Relaxed surfaces of CHfTaGa (P63mc)

Miller indices refer to the conventional cell with roughly a = 3.2 Å, c = 13.8 Å. A slab's termination, or an adsorbate's site, needn't be the most stable one. Unless it was free, the lattice is the bulk crystal's, which may come from another functional.

A (0001) slab (2 C, 2 Ga, 2 Hf and 2 Ta atoms), relaxed in r2SCAN with the first 4 atoms held:
8
Lattice="3.175 0 0 -1.5875 2.7496 0 0 0 26.5398" pbc="T T F"
Ga 1.587 0.917 6.22
Ta 0 1.833 8.387
C 0 0 9.598
Hf 1.587 0.917 10.899
Ga 0 1.833 13.13
Ta 1.587 0.917 15.279
C 0 0 16.472
Hf 0 1.833 17.766

A (0001) slab with O added as an adsorbate (8 C, 8 Ga, 8 Hf, 1 O and 8 Ta atoms), relaxed in r2SCAN with the first 16 atoms held:
33
Lattice="6.35 0 0 -3.175 5.4992 0 0 0 26.5398" pbc="T T F"
Ga 1.587 0.917 6.22
Ga 4.762 0.917 6.22
Ga 0 3.666 6.22
Ga 3.175 3.666 6.22
Ta 0 1.833 8.387
Ta 3.175 1.833 8.387
Ta -1.587 4.583 8.387
Ta 1.587 4.583 8.387
C 0 0 9.598
C 3.175 0 9.598
C -1.587 2.75 9.598
C 1.587 2.75 9.598
Hf 1.587 0.917 10.899
Hf 4.762 0.917 10.899
Hf 0 3.666 10.899
Hf 3.175 3.666 10.899
Ga 0 1.82 13.138
Ga 3.175 1.833 13.145
Ga -1.599 4.589 13.138
Ga 1.599 4.589 13.138
Ta 1.573 0.908 15.296
Ta 4.777 0.908 15.296
Ta 0 3.666 15.282
Ta 3.175 3.683 15.296
C 0 0 16.495
C -1.575 2.757 16.486
C 1.575 2.757 16.486
C 0 5.485 16.486
Hf 3.175 1.833 17.716
Hf 0 1.876 17.842
Hf -1.55 4.561 17.842
Hf 1.55 4.561 17.842
O 0 3.666 18.92
